Tetragonal CrNi6Pb from first principles

This crystal was built from CrNi6Sn (P4/mmm; itself a constructed crystal) by replacing Sn by Pb.

VASP relaxed the cell in PBEsol, with PBE PAW potentials (Cr_pv, Ni, Pb_d), a 500 eV cutoff, Gaussian smearing of 0.1 eV. A copy was also relaxed with the machine-learned potential MACE-MPA-0 and MS0 (VASP).

Computing times, on virtual CPUs of a shared Intel Xeon server
Method | k-points | One run
PBEsol (VASP) | 11×11×5 | not given
r2SCAN (GPAW) | 11×11×5 | 20 min on 8 CPUs
MS0 (VASP) | 11×11×5 | not given
MACE-MPA-0 | n/a | under 1 s on 1 CPU
One run is the wall time to compute the 8-atom cell from scratch, at fixed geometry with those k-points, plus any analysis of its bands, orbitals and charges, which differs between methods.

MS0 is the first meta-GGA “made simple”. The density of states is a broadened average over interpolated bands, and can be 20% or more from the value at the Fermi level itself. The spins were started parallel, and another order may lie lower.

Property | PBEsol | MACE-MPA-0 | MS0
Formation energy (eV/atom) | 0.065 | 0.085 | n/a
Spin moment per atom (μB) | 0.23 | n/a | 0.67
Volume per atom (Å³) | 11.90 | 12.49 | n/a
Bulk modulus (GPa) | n/a | 162 | n/a
Density of states at E_F (states/eV per atom) | 0.95 | n/a | 0.72

It has no band gap in PBEsol, and the states at the Fermi level are mainly Ni d and Cr d.

At 0 K, MACE-MPA-0 finds no imaginary vibration in a supercell of 32 atoms. In PBEsol it is unstable against its elements.

The crystal is tetragonal (P4/mmm). Its primitive cell in extended XYZ format, in Å:
8
Lattice="0 2.5642 -2.5642 0 2.5642 2.5642 7.2368 0 0" pbc="T T T"
Cr 0 0 0
Ni 0 2.564 0
Ni 3.618 2.564 0
Ni 1.636 1.282 1.282
Ni 5.601 1.282 1.282
Ni 1.636 1.282 -1.282
Ni 5.601 1.282 -1.282
Pb 3.618 0 0